Relaxed point defects in CaTbAlTe4 (Pnma)

Each is one defect in a periodic cell, named by the atoms that it adds and removes. Nearby atoms may have rearranged, and its site needn't be the most stable one. Unless it was free, the lattice is the bulk crystal's, which may come from another functional.

One Te vacancy (Al8Ca8Tb8Te31, charge +2), relaxed in r2SCAN+rVV10:
55
Lattice="0 8.8649 -7.1901 0 8.8649 7.1901 15.1981 0 0" pbc="T T T"
Ca 15.166 8.821 -7.136
Te 10.176 9.01 -5.368
Te 2.67 9.054 -5.393
Te 6.162 6.798 -5.252
Te 14.144 11.078 -5.232
Al 1.388 11.079 -4.272
Tb 3.562 6.641 -3.615
Tb 11.675 11.086 -3.5
Ca 7.675 8.741 -3.388
Ca 7.679 13.428 -3.384
Al 13.826 6.612 -2.928
Te 1.044 6.62 -1.947
Te 9.019 11.081 -1.933
Te 4.999 4.54 -1.786
Te 12.552 4.581 -1.805
Te 12.593 8.689 -1.844
Te 12.592 13.478 -1.842
Te 1.175 2.217 -1.745
Te 4.992 8.664 -1.736
Te 1.452 11.082 -1.706
Te 4.997 13.497 -1.733
Te 8.644 6.511 -1.571
Te 8.643 15.665 -1.569
Al 6.202 6.592 -0.631
Al 6.199 15.577 -0.632
Tb 3.689 2.217 -0.263
Tb 11.227 6.698 0.024
Ca 0.027 8.862 -0.027
Tb 3.988 11.077 -0.025
Ca 0.027 13.301 -0.032
Tb 11.23 15.478 0.022
Ca 15.156 4.474 0.053
Al 9.717 2.217 0.418
Al 8.948 11.082 0.657
Te 6.531 11.084 1.635
Te 13.755 6.694 1.697
Te 10.2 13.133 1.747
Te 13.761 15.466 1.696
Te 2.658 4.246 1.791
Te 10.172 4.289 1.818
Te 2.617 9.026 1.831
Te 10.203 9.034 1.753
Te 2.615 13.133 1.827
Te 6.165 6.504 1.939
Te 14.111 11.086 1.858
Al 1.324 11.078 2.86
Ca 7.563 8.834 3.509
Ca 7.568 13.337 3.508
Tb 3.565 6.641 3.572
Tb 11.63 11.089 3.579
Al 13.827 6.691 4.264
Te 1.047 6.677 5.241
Te 8.957 11.085 5.229
Te 12.559 8.725 5.386
Te 4.985 8.757 5.397

One Te vacancy (Al8Ca8Tb8Te31, charge -2), loosely relaxed in r2SCAN+rVV10:
55
Lattice="0 8.8649 -7.1901 0 8.8649 7.1901 15.1981 0 0" pbc="T T T"
Ca 0.022 8.923 -6.988
Te 10.252 9.055 -5.448
Te 6.191 6.647 -5.315
Te 2.661 9.074 -5.25
Te 14.511 11.085 -4.746
Tb 3.572 6.622 -3.727
Ca 7.611 8.859 -3.622
Tb 11.756 11.087 -3.617
Al 1.926 11.086 -3.31
Al 13.863 6.588 -2.923
Te 9.097 11.081 -1.968
Te 1.067 6.628 -1.894
Te 4.97 8.691 -1.863
Te 12.578 8.652 -1.85
Te 4.971 13.464 -1.87
Te 12.615 4.548 -1.778
Te 4.938 4.584 -1.787
Te 12.578 13.513 -1.847
Te 1.369 2.219 -1.683
Te 8.644 6.584 -1.716
Te 8.643 15.579 -1.717
Al 6.201 6.642 -0.713
Al 6.197 15.517 -0.718
Tb 3.618 11.08 -0.468
Ca 0.049 8.993 -0.078
Ca 0.053 13.171 -0.075
Tb 3.916 2.209 0.026
Tb 11.155 6.654 0.01
Tb 11.153 15.516 0.012
Ca 0.018 4.378 0.2
Al 8.958 2.215 0.632
Al 8.81 11.081 0.604
Te 6.346 11.077 1.471
Te 6.551 2.215 1.62
Te 10.254 4.242 1.735
Te 13.769 6.747 1.673
Te 10.141 9.045 1.727
Te 2.617 9.059 1.749
Te 10.137 13.117 1.725
Te 13.774 15.417 1.673
Te 2.623 13.095 1.754
Te 2.662 4.226 1.929
Te 6.195 6.651 1.879
Te 14.114 11.084 1.972
Al 1.374 11.075 2.9
Tb 3.572 6.666 3.462
Ca 7.479 8.935 3.51
Ca 7.479 13.229 3.509
Ca 7.616 4.438 3.564
Tb 11.553 11.083 3.591
Al 13.867 6.709 4.268
Te 8.983 11.081 5.241
Te 1.072 6.669 5.297
Te 4.931 8.714 5.4
Te 12.622 8.748 5.414

One Te vacancy (Al8Ca8Tb8Te31, charge -1, atomic moments summing to 0.4 μB), relaxed in r2SCAN+rVV10:
55
Lattice="0 8.8649 -7.1901 0 8.8649 7.1901 15.1981 0 0" pbc="T T T"
Ca 0.018 8.931 -6.991
Te 10.25 9.054 -5.453
Te 6.181 6.646 -5.324
Te 2.668 9.059 -5.247
Te 14.504 11.084 -4.752
Tb 3.56 6.603 -3.714
Ca 7.617 8.859 -3.625
Tb 11.743 11.087 -3.631
Al 1.911 11.083 -3.405
Al 13.85 6.596 -2.914
Te 9.102 11.079 -1.981
Te 1.06 6.621 -1.895
Te 4.97 8.663 -1.852
Te 12.61 4.549 -1.779
Te 4.941 4.57 -1.788
Te 12.58 8.662 -1.838
Te 4.97 13.496 -1.849
Te 12.577 13.501 -1.833
Te 1.38 2.217 -1.681
Te 8.639 6.585 -1.71
Te 8.638 15.58 -1.707
Al 6.209 6.62 -0.711
Al 6.207 15.542 -0.712
Tb 3.68 11.077 -0.43
Tb 3.927 2.209 0.041
Tb 11.16 6.654 0.014
Ca 0.02 8.93 -0.046
Ca 0.015 13.233 -0.046
Tb 11.159 15.519 0.015
Ca 0.014 4.367 0.199
Al 8.962 2.216 0.622
Al 8.842 11.081 0.588
Te 6.373 11.079 1.451
Te 6.556 2.215 1.619
Te 10.248 4.246 1.733
Te 13.759 6.719 1.687
Te 10.149 9.048 1.729
Te 2.608 9.061 1.74
Te 2.604 13.098 1.734
Te 10.141 13.117 1.726
Te 13.764 15.445 1.685
Te 2.673 4.238 1.935
Te 6.187 6.652 1.867
Te 14.12 11.083 1.935
Al 1.364 11.078 2.905
Tb 3.564 6.683 3.476
Ca 7.492 8.933 3.507
Ca 7.49 13.23 3.507
Ca 7.618 4.437 3.566
Tb 11.563 11.085 3.595
Al 13.852 6.701 4.278
Te 8.989 11.083 5.232
Te 1.064 6.672 5.295
Te 4.939 8.728 5.398
Te 12.617 8.749 5.412

One Ca vacancy (Al8Ca7Tb8Te32, charge -2), relaxed in r2SCAN+rVV10:
55
Lattice="0 8.8649 -7.1901 0 8.8649 7.1901 15.1981 0 0" pbc="T T T"
Te 10.196 9.04 -5.411
Te 6.17 6.641 -5.27
Te 2.657 9.038 -5.319
Te 14.144 10.983 -5.261
Al 1.328 11.037 -4.269
Ca 7.598 4.431 -3.595
Tb 3.552 6.696 -3.63
Ca 7.583 8.88 -3.602
Tb 11.692 11.102 -3.597
Al 13.819 6.623 -3.021
Te 12.563 4.592 -1.854
Te 1.023 6.591 -1.931
Te 9.047 11.086 -1.935
Te 4.972 4.599 -1.763
Te 12.585 8.678 -1.845
Te 4.99 13.453 -1.758
Te 12.615 13.471 -1.821
Te 4.998 8.694 -1.735
Te 1.406 11.116 -1.668
Te 8.654 6.654 -1.642
Te 8.673 15.505 -1.623
Al 6.248 15.509 -0.661
Al 6.231 6.628 -0.641
Tb 3.899 2.174 -0.051
Ca 15.169 4.3 -0.019
Tb 11.225 6.646 0.021
Ca 15.196 8.863 0
Tb 3.97 11.078 -0.022
Ca 0.026 13.423 0.019
Tb 11.298 15.552 0.05
Al 8.965 11.098 0.639
Al 8.946 2.215 0.659
Te 6.523 2.222 1.624
Te 6.543 11.073 1.641
Te 13.859 15.716 1.632
Te 13.788 6.607 1.667
Te 10.196 9.031 1.735
Te 2.582 4.255 1.817
Te 10.206 4.27 1.755
Te 2.611 9.042 1.841
Te 10.226 13.126 1.763
Te 6.149 6.642 1.933
Te 14.173 11.133 1.934
Te 2.634 13.131 1.853
Al 1.378 11.099 3.019
Ca 7.599 4.432 3.595
Tb 3.504 6.622 3.595
Ca 7.611 8.846 3.601
Tb 11.644 11.028 3.631
Al 13.869 6.688 4.268
Te 1.054 6.738 5.259
Te 12.541 8.687 5.319
Te 9.024 11.083 5.268
Te 4.998 8.685 5.41
Te 1.34 10.874 5.557

One Ca vacancy (Al8Ca7Tb8Te32, charge -1, atomic moments summing to 0.6 μB), relaxed in r2SCAN+rVV10:
55
Lattice="0 8.8649 -7.1901 0 8.8649 7.1901 15.1981 0 0" pbc="T T T"
Te 13.864 6.973 -5.557
Te 10.212 9.051 -5.412
Te 6.157 6.636 -5.264
Te 2.676 9.025 -5.306
Te 14.164 10.847 -5.248
Al 1.364 11.013 -4.239
Tb 3.564 6.679 -3.598
Ca 7.588 8.869 -3.61
Tb 11.663 11.116 -3.57
Ca 7.599 13.294 -3.595
Al 13.819 6.67 -3.005
Te 12.542 4.621 -1.899
Te 1.018 6.553 -1.919
Te 9.042 11.08 -1.938
Te 12.582 8.707 -1.816
Te 4.973 13.45 -1.762
Te 12.672 13.471 -1.803
Te 4.97 4.581 -1.746
Te 5 8.696 -1.735
Te 1.395 11.173 -1.65
Te 8.641 6.648 -1.638
Te 8.661 15.502 -1.622
Al 6.235 15.501 -0.653
Al 6.221 6.625 -0.638
Ca 15.119 4.23 -0.064
Tb 3.928 2.157 -0.027
Tb 11.208 6.653 0.016
Ca -0.001 8.863 -0.003
Tb 3.989 11.073 -0.017
Tb 11.272 15.568 0.027
Ca 0.075 13.494 0.066
Al 8.973 11.1 0.635
Al 8.962 2.224 0.652
Te 6.536 2.222 1.622
Te 13.802 6.556 1.649
Te 6.554 11.074 1.639
Te 10.196 9.031 1.734
Te 10.225 13.144 1.742
Te 2.526 4.255 1.8
Te 10.222 4.275 1.761
Te 2.614 9.015 1.812
Te 6.157 6.641 1.935
Te 14.177 11.167 1.918
Te 2.654 13.1 1.902
Al 1.375 11.05 3.002
Tb 3.536 6.608 3.566
Ca 7.61 8.853 3.61
Tb 11.631 11.048 3.597
Ca 7.598 13.294 3.594
Al 13.829 6.715 4.238
Te 1.03 6.891 5.248
Te 12.52 8.703 5.306
Te 9.038 11.088 5.264
Te 4.984 8.673 5.41
Te 1.333 10.741 5.557

One Tb vacancy (Al8Ca8Tb7Te32, charge -3), relaxed in r2SCAN+rVV10:
55
Lattice="0 8.8649 -7.1901 0 8.8649 7.1901 15.1981 0 0" pbc="T T T"
Te 10.177 9.026 -5.408
Te 6.216 6.692 -5.333
Te 2.566 9.033 -5.326
Te 14.104 11.086 -5.281
Al 1.304 11.085 -4.147
Tb 3.654 6.604 -3.639
Tb 11.593 11.088 -3.568
Ca 7.509 8.861 -3.515
Ca 7.507 13.299 -3.515
Al 13.878 6.647 -2.939
Te 1.072 6.668 -1.926
Te 9.052 11.081 -1.887
Te 5.021 4.515 -1.777
Te 12.597 4.602 -1.826
Te 12.604 8.696 -1.84
Te 12.605 13.471 -1.837
Te 1.401 2.22 -1.682
Te 8.671 6.582 -1.692
Te 4.939 8.669 -1.744
Te 4.934 13.49 -1.744
Te 8.667 15.583 -1.693
Te 1.548 11.086 -1.642
Al 6.196 6.661 -0.743
Al 6.191 15.499 -0.743
Tb 3.941 2.214 0.005
Ca 0.025 4.452 0.003
Tb 11.177 6.658 0.012
Ca 0.102 8.924 0.001
Ca 0.103 13.245 0.004
Tb 11.177 15.518 0.01
Ca 0.023 17.717 0.003
Al 8.939 2.217 0.659
Al 8.852 11.082 0.715
Te 6.457 11.081 1.563
Te 6.53 2.214 1.66
Te 13.762 6.675 1.668
Te 10.236 13.129 1.744
Te 13.76 15.495 1.67
Te 10.172 4.275 1.781
Te 10.239 9.037 1.75
Te 2.568 4.269 1.858
Te 6.228 6.609 1.857
Te 2.609 8.979 1.853
Te 2.608 13.181 1.855
Te 14.173 11.082 1.99
Al 1.493 11.079 2.888
Tb 3.658 6.691 3.548
Ca 7.553 8.932 3.492
Ca 7.552 13.233 3.491
Tb 11.629 11.089 3.593
Al 13.88 6.656 4.249
Te 1.074 6.633 5.263
Te 9.048 11.081 5.27
Te 12.6 8.7 5.357
Te 5.017 8.783 5.411

One Tb vacancy (Al8Ca8Tb7Te32, charge -2, atomic moments summing to 0.6 μB), relaxed in r2SCAN+rVV10:
55
Lattice="0 8.8649 -7.1901 0 8.8649 7.1901 15.1981 0 0" pbc="T T T"
Ca 0.013 8.861 -7.175
Te 10.179 9.026 -5.412
Te 6.203 6.689 -5.32
Te 2.569 9.032 -5.31
Te 14.117 11.085 -5.25
Al 1.312 11.084 -4.127
Tb 3.65 6.614 -3.625
Tb 11.587 11.089 -3.572
Ca 7.528 8.863 -3.515
Ca 7.532 13.301 -3.52
Al 13.856 6.636 -2.949
Te 1.063 6.636 -1.951
Te 9.048 11.082 -1.89
Te 5.01 4.501 -1.787
Te 12.588 4.597 -1.823
Te 12.604 8.694 -1.849
Te 12.602 13.473 -1.845
Te 1.408 2.22 -1.675
Te 8.664 6.571 -1.692
Te 4.935 8.645 -1.717
Te 4.94 13.514 -1.723
Te 8.665 15.596 -1.693
Te 1.626 11.086 -1.618
Al 6.202 6.616 -0.734
Al 6.203 15.544 -0.735
Tb 3.948 2.214 0.026
Ca 0.014 4.441 0.015
Tb 11.175 6.661 0.015
Ca 0.084 8.925 -0.039
Ca 0.089 13.243 -0.031
Tb 11.178 15.518 0.013
Al 8.939 2.217 0.655
Al 8.856 11.083 0.707
Te 6.439 11.082 1.538
Te 6.533 2.215 1.667
Te 13.779 6.693 1.656
Te 10.23 13.128 1.743
Te 13.778 15.475 1.659
Te 10.177 4.276 1.772
Te 2.635 9.01 1.831
Te 10.231 9.039 1.752
Te 2.643 13.141 1.831
Te 2.573 4.269 1.875
Te 6.207 6.615 1.871
Te 14.178 11.082 1.975
Al 1.46 11.081 2.907
Ca 7.554 8.937 3.494
Ca 7.555 13.229 3.492
Tb 3.655 6.676 3.568
Tb 11.62 11.089 3.6
Al 13.856 6.664 4.237
Te 1.063 6.663 5.233
Te 9.04 11.083 5.265
Te 12.596 8.706 5.359
Te 5.007 8.796 5.404

One interstitial Te atom (Al8Ca8Tb8Te33, charge -2), relaxed in r2SCAN+rVV10:
57
Lattice="0 8.8649 -7.1901 0 8.8649 7.1901 15.1981 0 0" pbc="T T T"
Te 2.61 8.992 -5.387
Te 6.113 6.704 -5.238
Te 9.73 8.698 -5.046
Te 14.441 11.175 -5.014
Al 1.637 11.101 -4.139
Tb 11.599 10.982 -3.952
Ca 7.729 4.551 -3.691
Tb 3.557 6.608 -3.617
Ca 7.608 13.279 -3.515
Ca 7.259 9.005 -3.347
Al 13.79 6.764 -2.979
Te 1.02 6.668 -1.987
Te 12.571 4.712 -1.905
Te 9.121 11.082 -1.932
Te 5.023 4.532 -1.825
Te 12.581 8.791 -1.839
Te 12.555 13.216 -1.848
Te 1.504 2.119 -1.677
Te 5.027 13.46 -1.664
Te 8.606 6.734 -1.596
Te 4.782 8.561 -1.564
Te 1.579 11.08 -1.568
Te 8.697 15.523 -1.624
Al 6.215 6.535 -0.599
Al 6.289 15.549 -0.623
Ca 0.011 4.319 -0.135
Te 11.892 1.424 -0.019
Tb 4.1 2.183 0.034
Tb 11.207 6.693 0.036
Ca 15.196 8.887 0.005
Ca 15.099 13.219 0.013
Tb 11.271 15.978 0.002
Tb 4.075 11.073 0.144
Al 9.201 2.061 0.673
Al 9.179 11.195 0.654
Te 13.901 6.508 1.499
Te 6.612 2.263 1.64
Te 6.696 11.124 1.598
Te 13.814 15.551 1.635
Te 2.712 4.297 1.787
Te 10.092 4.377 1.79
Te 10.29 9.075 1.806
Te 10.408 13.167 1.832
Te 2.592 8.992 1.894
Te 2.554 13.109 1.872
Te 6.182 6.623 1.974
Te 14.068 11.053 2.018
Al 1.29 11.038 2.951
Tb 3.613 6.607 3.635
Ca 7.648 8.858 3.558
Al 13.999 6.079 4.043
Tb 11.582 10.929 4.043
Te 12.765 8.193 4.806
Te 1.089 6.517 5.277
Te 8.755 11.147 5.283
Te 5.021 8.695 5.415
Ca 14.917 8.981 7.084

One interstitial Te atom (Al8Ca8Tb8Te33, charge -1, atomic moments summing to 0.6 μB), relaxed in r2SCAN+rVV10:
57
Lattice="0 8.8649 -7.1901 0 8.8649 7.1901 15.1981 0 0" pbc="T T T"
Ca 0.179 8.854 -7.018
Te 6.123 6.676 -5.195
Te 10.06 8.938 -5.228
Te 2.749 9.089 -5.216
Te 14.254 11.065 -5.012
Al 1.49 11.148 -4.136
Ca 7.74 4.546 -3.57
Tb 3.585 6.611 -3.513
Ca 7.476 8.918 -3.477
Tb 11.586 11.05 -3.517
Al 13.774 6.701 -2.926
Te 12.412 4.729 -1.9
Te 1.005 6.536 -1.946
Te 8.974 11.165 -1.939
Te 1.57 2.111 -1.664
Te 5.076 4.593 -1.722
Te 12.633 8.754 -1.728
Te 12.633 13.255 -1.65
Te 4.991 13.448 -1.731
Te 8.692 6.734 -1.559
Te 4.931 8.671 -1.644
Te 1.498 11.088 -1.568
Te 8.587 15.555 -1.531
Te 12.64 0.971 -0.764
Al 6.278 6.652 -0.593
Al 6.184 15.513 -0.579
Ca 15.021 4.151 -0.195
Tb 11.313 15.8 -0.089
Tb 4.07 2.244 0.04
Ca 0.084 8.804 0.026
Tb 4.056 11.098 0.073
Ca 0.023 13.259 0.111
Tb 11.247 6.725 0.182
Al 8.953 11.377 0.623
Al 9.015 2.169 0.72
Te 14.007 6.413 1.537
Te 10.077 9.235 1.583
Te 6.583 2.284 1.703
Te 6.567 11.229 1.717
Te 13.816 15.526 1.691
Te 10.283 4.248 1.784
Te 2.578 4.319 1.787
Te 10.321 13.267 1.788
Te 2.67 9.001 1.868
Te 2.623 13.107 1.92
Te 6.15 6.691 1.977
Te 14.151 10.985 2.011
Al 1.37 11.014 2.964
Ca 7.649 4.526 3.606
Tb 3.57 6.61 3.629
Ca 7.598 8.907 3.613
Tb 11.594 10.928 3.755
Al 13.872 6.217 4.106
Te 11.835 7.832 4.227
Te 0.971 6.646 5.258
Te 8.938 11.103 5.325
Te 4.957 8.689 5.473

One interstitial Ca atom (Al8Ca9Tb8Te32, charge +2), relaxed in r2SCAN+rVV10:
57
Lattice="0 8.8649 -7.1901 0 8.8649 7.1901 15.1981 0 0" pbc="T T T"
Te 10.229 9.042 -5.435
Te 2.597 9.08 -5.372
Te 6.21 6.65 -5.283
Te 14.097 11.065 -5.235
Al 1.271 11.04 -4.217
Tb 3.577 6.644 -3.823
Ca 7.636 8.878 -3.64
Tb 11.558 11.106 -3.547
Al 13.715 6.65 -2.947
Te 1.03 6.65 -2.014
Te 8.985 11.076 -1.915
Te 12.545 4.596 -1.818
Te 4.979 4.659 -1.778
Te 8.788 6.65 -1.75
Te 4.978 8.637 -1.781
Te 12.547 8.707 -1.823
Te 12.575 13.466 -1.831
Te 1.461 2.223 -1.664
Te 1.454 11.073 -1.662
Te 5.047 13.425 -1.718
Te 8.69 15.517 -1.696
Al 6.462 6.648 -0.718
Al 6.307 15.508 -0.662
Ca 15.163 0.012 -0.008
Tb 4.033 2.223 -0.01
Ca 15.104 4.369 -0.017
Ca 3.314 6.646 0.044
Ca 15.104 8.926 -0.012
Tb 4.026 11.056 -0.008
Ca 15.163 13.285 -0.007
Tb 11.195 15.519 0.036
Tb 11.234 6.656 0.1
Al 8.971 2.216 0.652
Al 8.968 11.08 0.653
Te 6.545 2.232 1.645
Te 6.54 11.067 1.646
Te 13.84 6.646 1.678
Te 10.229 13.12 1.747
Te 13.786 15.512 1.686
Te 10.196 4.278 1.759
Te 10.192 9.02 1.77
Te 2.601 13.081 1.809
Te 2.581 4.274 1.912
Te 6.076 6.647 1.863
Te 2.578 9.012 1.921
Te 14.1 11.1 1.958
Al 1.276 11.119 2.971
Ca 7.639 13.285 3.549
Ca 7.61 4.437 3.583
Ca 7.6 8.863 3.585
Tb 11.557 11.069 3.643
Tb 3.608 6.633 3.813
Al 13.809 6.65 4.254
Te 1.029 6.649 5.278
Te 8.984 11.084 5.274
Te 12.573 8.698 5.355
Te 5.034 8.719 5.471

One interstitial Ca atom (Al8Ca9Tb8Te32, charge +1, atomic moments summing to 0.5 μB), relaxed in r2SCAN+rVV10:
57
Lattice="0 8.8649 -7.1901 0 8.8649 7.1901 15.1981 0 0" pbc="T T T"
Te 2.612 9.032 -5.376
Te 10.223 9.047 -5.438
Te 6.191 6.651 -5.277
Te 14.099 11.06 -5.241
Al 1.296 11.009 -4.247
Tb 3.598 6.648 -3.705
Ca 7.618 8.871 -3.643
Tb 11.563 11.109 -3.554
Ca 7.59 13.297 -3.594
Al 13.731 6.649 -2.927
Te 1.033 6.649 -1.996
Te 8.994 11.071 -1.916
Te 5.029 4.622 -1.751
Te 12.54 4.591 -1.813
Te 8.8 6.65 -1.762
Te 5.022 8.671 -1.752
Te 12.54 8.709 -1.821
Te 12.581 13.467 -1.828
Te 1.436 2.217 -1.68
Te 1.436 11.08 -1.681
Te 5.022 13.436 -1.737
Te 8.676 15.515 -1.681
Al 6.476 6.647 -0.712
Al 6.273 15.511 -0.658
Ca 15.177 0.001 0.001
Tb 3.999 2.215 -0.011
Ca 15.118 4.378 -0.017
Ca 3.354 6.646 0.047
Ca 15.118 8.918 -0.019
Tb 3.997 11.07 -0.009
Ca 15.178 13.293 0.005
Tb 11.188 15.521 0.029
Tb 11.232 6.655 0.098
Al 8.948 2.217 0.653
Al 8.949 11.078 0.653
Te 6.528 2.226 1.653
Te 13.828 6.648 1.683
Te 6.529 11.067 1.652
Te 10.225 13.115 1.742
Te 13.766 15.514 1.698
Te 10.181 4.278 1.76
Te 10.185 9.022 1.77
Te 2.614 13.123 1.819
Te 2.56 4.269 1.893
Te 6.136 6.647 1.865
Te 2.553 9.023 1.894
Te 14.099 11.1 1.95
Al 1.295 11.148 2.944
Ca 7.622 13.293 3.543
Ca 7.587 8.864 3.596
Tb 11.562 11.068 3.638
Tb 3.602 6.639 3.704
Al 13.841 6.647 4.264
Te 1.051 6.644 5.291
Te 8.99 11.09 5.273
Te 5.017 8.72 5.449
Te 12.585 8.696 5.352

One interstitial Tb atom (Al8Ca8Tb9Te32, charge +3), relaxed in r2SCAN+rVV10:
57
Lattice="0 8.8649 -7.1901 0 8.8649 7.1901 15.1981 0 0" pbc="T T T"
Te 10.243 9.114 -5.395
Te 6.218 6.673 -5.256
Te 2.652 9.024 -5.345
Te 14.123 11.085 -5.206
Al 1.506 11.081 -4.231
Ca 7.573 4.436 -3.572
Tb 3.645 6.61 -3.632
Ca 7.536 8.856 -3.499
Ca 7.531 13.307 -3.498
Tb 11.637 11.081 -3.293
Al 13.944 6.68 -2.964
Te 12.624 4.536 -1.861
Te 1.1 6.665 -1.941
Te 8.993 11.083 -1.882
Te 12.588 8.612 -1.81
Te 12.587 13.545 -1.804
Te 1.336 2.219 -1.657
Te 5.002 4.576 -1.744
Te 4.949 8.675 -1.728
Te 1.373 11.08 -1.684
Te 4.945 13.486 -1.72
Te 8.65 6.625 -1.622
Te 8.648 15.54 -1.624
Al 6.215 6.639 -0.632
Al 6.213 15.523 -0.633
Tb 3.945 2.211 -0.099
Tb 11.839 2.221 -0.018
Ca 0.114 4.516 0.038
Tb 11.144 6.653 0.037
Ca 0.032 8.851 0.023
Tb 3.986 11.073 -0.03
Ca 0.033 13.311 0.023
Tb 11.147 15.518 0.031
Ca 0.117 17.651 0.039
Al 8.686 2.212 0.75
Al 8.873 11.086 0.689
Te 13.719 6.658 1.687
Te 10.149 8.999 1.743
Te 6.494 11.08 1.715
Te 10.141 13.173 1.746
Te 13.722 15.509 1.683
Te 6.383 2.215 1.791
Te 10.241 4.181 1.791
Te 2.649 4.273 1.836
Te 2.617 13.128 1.842
Te 6.219 6.627 1.934
Te 2.614 9.033 1.851
Te 14.172 11.082 1.923
Al 1.393 11.083 2.958
Tb 11.599 11.086 3.34
Tb 3.644 6.675 3.556
Ca 7.576 8.863 3.616
Al 13.94 6.617 4.23
Te 1.098 6.632 5.251
Te 12.628 8.768 5.332
Te 4.998 8.719 5.438
Te 9.151 11.082 5.368

One interstitial Tb atom (Al8Ca8Tb9Te32, charge +2, atomic moments summing to 0.6 μB), relaxed in r2SCAN+rVV10:
57
Lattice="0 8.8649 -7.1901 0 8.8649 7.1901 15.1981 0 0" pbc="T T T"
Te 2.656 9.017 -5.353
Te 10.177 9.075 -5.432
Te 6.372 11.079 -5.382
Te 6.21 6.678 -5.255
Te 14.142 11.084 -5.206
Al 1.496 11.082 -4.25
Ca 7.597 4.444 -3.587
Tb 3.638 6.609 -3.624
Ca 7.551 8.863 -3.495
Tb 11.605 11.08 -3.469
Ca 7.547 13.299 -3.495
Al 13.918 6.73 -2.935
Te 1.096 6.673 -1.932
Te 9.024 11.083 -1.892
Te 12.636 4.585 -1.849
Te 12.573 8.68 -1.808
Te 12.574 13.482 -1.812
Te 1.35 2.217 -1.661
Te 5.016 4.575 -1.749
Te 4.954 8.67 -1.721
Te 1.406 11.084 -1.692
Te 4.952 13.489 -1.715
Te 8.66 6.633 -1.627
Te 8.66 15.533 -1.631
Al 6.233 6.637 -0.631
Al 6.233 15.524 -0.633
Tb 3.953 2.211 -0.093
Tb 11.812 2.219 -0.037
Ca 0.095 4.505 0.036
Tb 11.173 6.678 0.036
Ca 0.014 8.869 0.019
Tb 3.999 11.074 -0.018
Ca 0.014 13.296 0.019
Tb 11.174 15.493 0.03
Ca 0.097 17.659 0.038
Al 8.669 2.216 0.732
Al 8.918 11.084 0.682
Te 13.737 6.656 1.7
Te 6.52 11.083 1.7
Te 13.736 15.509 1.699
Te 10.172 4.222 1.759
Te 2.654 4.281 1.829
Te 2.605 9.034 1.849
Te 10.183 9.019 1.774
Te 2.611 13.127 1.843
Te 10.181 13.15 1.769
Te 6.209 6.621 1.937
Te 14.145 11.083 1.933
Al 1.362 11.082 2.95
Tb 11.61 11.089 3.518
Tb 3.637 6.675 3.565
Ca 7.595 8.856 3.601
Al 13.919 6.57 4.257
Te 1.097 6.623 5.26
Te 12.639 8.718 5.341
Te 5.011 8.719 5.435
Te 9.075 11.08 5.363

One interstitial Al atom (Al9Ca8Tb8Te32, charge +3), relaxed in r2SCAN+rVV10:
57
Lattice="0 8.8649 -7.1901 0 8.8649 7.1901 15.1981 0 0" pbc="T T T"
Al 12.732 9.084 -6.196
Te 10.206 9.021 -5.498
Te 6.197 6.667 -5.278
Te 2.768 9.012 -5.331
Te 14.102 11.11 -5.297
Al 1.492 10.989 -4.242
Ca 7.577 4.439 -3.592
Tb 3.624 6.551 -3.619
Ca 7.559 13.267 -3.606
Ca 7.457 8.866 -3.464
Tb 11.495 11.149 -3.442
Al 13.795 6.723 -2.883
Te 1.029 6.759 -2.01
Te 8.973 11.08 -1.877
Te 5.016 4.566 -1.762
Te 12.545 4.675 -1.823
Te 12.549 8.764 -1.816
Te 4.951 13.445 -1.798
Te 12.628 13.434 -1.808
Te 1.473 2.336 -1.702
Te 8.655 6.655 -1.662
Te 4.895 8.633 -1.726
Te 1.374 11.027 -1.699
Te 8.561 15.547 -1.701
Al 6.239 6.629 -0.665
Al 6.135 15.503 -0.661
Tb 4.071 2.231 -0.058
Ca 0.012 4.549 -0.094
Tb 3.998 11.058 -0.059
Tb 10.976 15.285 -0.105
Ca 0.049 13.236 -0.016
Tb 11.128 6.712 0.055
Ca 15.163 8.884 0.059
Al 8.956 2.349 0.591
Al 8.936 11.048 0.704
Te 6.602 2.139 1.64
Te 6.517 11.112 1.638
Te 13.725 15.614 1.639
Te 13.71 6.672 1.741
Te 2.539 4.226 1.796
Te 10.248 4.275 1.79
Te 2.597 9.019 1.819
Te 10.229 9.05 1.846
Te 2.62 13.134 1.776
Te 10.193 13.129 1.797
Te 6.225 6.617 1.893
Te 14.151 11.151 1.998
Al 1.408 11.086 2.919
Tb 3.657 6.626 3.468
Ca 7.52 8.902 3.565
Tb 11.611 11.157 3.63
Al 13.921 6.583 4.286
Te 1.13 6.461 5.174
Te 9.043 11.069 5.246
Te 4.914 8.684 5.398
Te 12.684 8.748 5.513
Ca 0.522 8.767 6.994
